Relaxed surfaces of Cu5Si2 (C2/m)

Miller indices refer to the conventional cell with roughly a = 8.1 Å, b = 3.6 Å, c = 5.7 Å, beta = 98.1°. A slab's termination, or an adsorbate's site, needn't be the most stable one. Unless it was free, the lattice is the bulk crystal's, which may come from another functional.

A (112) slab (25 Cu and 10 Si atoms), relaxed in r2SCAN:
35
Lattice="4.3801 0 0 -2.0552 8.9147 0 0 0 22.617" pbc="T T F"
Si -1.373 7.624 7.037
Cu 0.746 1.228 7.103
Si 2.985 2.519 7.083
Cu 0.781 3.746 7.094
Cu 2.973 5.06 7.061
Cu 0.802 6.371 7.077
Cu 0.843 8.888 7.089
Si 1.474 5.068 9.065
Cu 3.655 1.257 9.205
Cu 1.482 2.522 9.228
Cu -0.719 3.795 9.212
Cu -0.671 6.355 9.183
Cu 1.598 7.616 9.233
Si -0.574 8.888 9.226
Cu 0 0 11.308
Cu 2.203 1.277 11.326
Si -0.004 2.546 11.268
Cu 2.223 3.828 11.337
Cu 0.102 5.087 11.28
Si 2.329 6.369 11.349
Cu 0.121 7.637 11.291
Si 2.899 0.026 13.391
Cu 0.726 1.298 13.384
Cu 2.996 2.56 13.434
Cu 3.044 5.12 13.405
Cu 0.843 6.393 13.389
Cu -1.331 7.658 13.412
Si 0.85 3.847 13.552
Cu 1.482 0.027 15.528
Cu 1.523 2.543 15.54
Cu 1.544 5.169 15.523
Si -0.66 6.396 15.534
Cu 1.579 7.687 15.514
Si 3.698 1.291 15.58
Cu -0.648 3.855 15.556

A (31-1) slab (25 Cu and 10 Si atoms), relaxed in r2SCAN:
35
Lattice="6.7184 0 0 -3.3129 5.9138 0 0 0 22.4348" pbc="T T F"
Si 0.965 1.048 7.045
Cu -0.45 5.331 7.026
Cu 5.287 0.315 7.072
Cu 3.262 1.981 7.073
Cu -0.869 2.811 7.073
Si 1.489 3.743 7.07
Cu 3.851 4.481 7.071
Si 4.77 1.675 9.042
Cu 0.494 2.518 9.144
Si -1.393 4.256 9.097
Cu 2.382 0.839 9.165
Cu 2.879 3.402 9.194
Cu 0.985 5.074 9.169
Cu 3.393 5.908 9.16
Cu 3.821 0.571 11.217
Cu -0.506 1.431 11.2
Si 1.889 2.215 11.201
Cu 4.317 3.105 11.191
Cu 0.013 3.952 11.244
Si 2.44 4.841 11.234
Cu -1.883 5.625 11.235
Cu 1.451 3.655 13.241
Cu 5.26 0.303 13.27
Cu 0.937 1.148 13.275
Cu 3.345 1.982 13.266
Si -0.996 2.8 13.337
Cu 3.836 4.538 13.291
Si -0.44 5.381 13.392
Si -0.041 0.094 15.39
Cu 2.356 0.828 15.363
Cu 4.779 1.725 15.409
Cu 0.478 2.575 15.364
Si 2.84 3.314 15.364
Cu -1.52 4.246 15.362
Cu 1.068 5.076 15.362

A (111) slab (40 Cu and 16 Si atoms), relaxed in r2SCAN:
56
Lattice="4.3801 0 0 1.6871 13.4517 0 0 0 25.2699" pbc="T T F"
Cu 3.832 11.873 7.418
Cu 6.016 13.142 7.434
Cu 2.958 5.298 7.692
Si 1.684 10.791 7.809
Si 2.271 0.664 7.859
Si 0.674 4.177 7.957
Cu 2.727 2.949 8.247
Cu 3.812 9.606 8.214
Cu 1.573 8.487 8.627
Cu 0.458 1.828 8.721
Si 3.684 7.333 8.927
Cu 1.39 6.119 9.352
Cu 2.638 12.891 9.59
Cu 4.753 11.655 9.754
Cu 3.623 4.945 9.999
Cu 2.474 10.432 10.211
Cu 1.428 3.736 10.298
Si 4.616 9.268 10.631
Si 3.628 2.54 10.695
Cu 2.379 8.009 11.016
Cu 1.436 1.35 11.107
Cu 3.61 0.145 11.41
Cu 4.501 6.872 11.413
Si 2.197 5.632 11.837
Si 3.195 12.35 11.788
Cu 5.401 11.193 12.175
Cu 4.392 4.431 12.313
Cu 3.183 9.972 12.602
Cu 2.182 3.232 12.668
Cu 5.354 8.772 12.957
Cu 4.345 2.011 13.095
Si 3.169 7.571 13.433
Si 2.171 0.854 13.482
Cu 0.864 6.331 13.857
Cu 1.756 13.058 13.86
Cu 3.93 11.854 14.163
Cu 2.987 5.195 14.254
Si 0.75 3.935 14.639
Si 1.738 10.663 14.575
Cu 3.938 9.467 14.972
Cu 2.892 2.772 15.059
Cu 1.743 8.258 15.271
Cu 0.613 1.548 15.515
Cu 2.727 0.312 15.68
Cu 3.976 7.085 15.918
Si 1.682 5.871 16.343
Cu 4.908 11.376 16.549
Cu 3.792 4.716 16.643
Cu 2.639 10.254 17.023
Cu 1.554 3.597 17.056
Si 4.692 9.027 17.313
Si 3.094 12.539 17.411
Si 3.682 2.413 17.461
Cu 2.407 7.906 17.577
Cu 3.73 0.061 17.836
Cu 1.534 1.331 17.851
